Relaxed structures: Mg2PdO4

In Mg2PdO4, every Mg atom was replaced by Ca or Sr. Each began in the structure of Mg2PdO4, and the atoms and the lattice relaxed within its symmetry.

Mg2PdO4 (Cmmm), relaxed in AM05 (Quantum ESPRESSO):
{"group": "Cmmm", "cell": {"a": 5.987, "b": 8.518, "c": 3.015}, "sites": [["Mg", "4e", 0.25, 0.25, 0], ["O", "4g", 0.2212, 0.5, 0], ["O", "4j", 0, 0.2634, 0.5], ["Pd", "2c", 0, 0.5, 0.5]]}

Mg2PdO4 (Cmmm), relaxed in vdW-DF3-opt1 (Quantum ESPRESSO):
{"group": "Cmmm", "cell": {"a": 5.949, "b": 8.496, "c": 3.013}, "sites": [["Mg", "4e", 0.25, 0.25, 0], ["O", "4g", 0.2248, 0.5, 0], ["O", "4j", 0, 0.262, 0.5], ["Pd", "2c", 0, 0.5, 0.5]]}

Mg2PdO4 (Cmmm), relaxed in WC (SIESTA):
{"group": "Cmmm", "cell": {"a": 6.006, "b": 8.555, "c": 3.02}, "sites": [["Mg", "4e", 0.25, 0.25, 0], ["O", "4g", 0.2203, 0.5, 0], ["O", "4j", 0, 0.2645, 0.5], ["Pd", "2c", 0, 0.5, 0.5]]}

Ca2PdO4 (Cmmm), relaxed in PBEsol (our DFT code):
{"group": "Cmmm", "cell": {"a": 6.747, "b": 9.151, "c": 3.191}, "sites": [["Ca", "4e", 0.25, 0.25, 0], ["O", "4g", 0.1885, 0.5, 0], ["O", "4j", 0, 0.2769, 0.5], ["Pd", "2c", 0, 0.5, 0.5]]}

Ca2PdO4 (Cmmm), relaxed in AM05 (Quantum ESPRESSO):
{"group": "Cmmm", "cell": {"a": 6.772, "b": 9.191, "c": 3.206}, "sites": [["Ca", "4e", 0.25, 0.25, 0], ["O", "4g", 0.1889, 0.5, 0], ["O", "4j", 0, 0.2766, 0.5], ["Pd", "2c", 0, 0.5, 0.5]]}

Ca2PdO4 (Cmmm), relaxed in vdW-DF3-opt1 (Quantum ESPRESSO):
{"group": "Cmmm", "cell": {"a": 6.737, "b": 9.169, "c": 3.207}, "sites": [["Ca", "4e", 0.25, 0.25, 0], ["O", "4g", 0.1917, 0.5, 0], ["O", "4j", 0, 0.2751, 0.5], ["Pd", "2c", 0, 0.5, 0.5]]}

Ca2PdO4 (Cmmm), relaxed in WC (SIESTA):
{"group": "Cmmm", "cell": {"a": 6.753, "b": 9.187, "c": 3.206}, "sites": [["Ca", "4e", 0.25, 0.25, 0], ["O", "4g", 0.1893, 0.5, 0], ["O", "4j", 0, 0.2768, 0.5], ["Pd", "2c", 0, 0.5, 0.5]]}

Sr2PdO4 (Cmmm), relaxed in PBEsol (our DFT code):
{"group": "Cmmm", "cell": {"a": 7.296, "b": 9.554, "c": 3.295}, "sites": [["O", "4g", 0.1713, 0.5, 0], ["O", "4j", 0, 0.2848, 0.5], ["Pd", "2c", 0, 0.5, 0.5], ["Sr", "4e", 0.25, 0.25, 0]]}

Sr2PdO4 (Cmmm), relaxed in AM05 (Quantum ESPRESSO):
{"group": "Cmmm", "cell": {"a": 7.317, "b": 9.596, "c": 3.313}, "sites": [["O", "4g", 0.1718, 0.5, 0], ["O", "4j", 0, 0.2845, 0.5], ["Pd", "2c", 0, 0.5, 0.5], ["Sr", "4e", 0.25, 0.25, 0]]}

Sr2PdO4 (Cmmm), relaxed in vdW-DF3-opt1 (Quantum ESPRESSO):
{"group": "Cmmm", "cell": {"a": 7.297, "b": 9.585, "c": 3.314}, "sites": [["O", "4g", 0.1737, 0.5, 0], ["O", "4j", 0, 0.2833, 0.5], ["Pd", "2c", 0, 0.5, 0.5], ["Sr", "4e", 0.25, 0.25, 0]]}

Sr2PdO4 (Cmmm), relaxed in WC (SIESTA):
{"group": "Cmmm", "cell": {"a": 7.293, "b": 9.598, "c": 3.319}, "sites": [["O", "4g", 0.172, 0.5, 0], ["O", "4j", 0, 0.2849, 0.5], ["Pd", "2c", 0, 0.5, 0.5], ["Sr", "4e", 0.25, 0.25, 0]]}
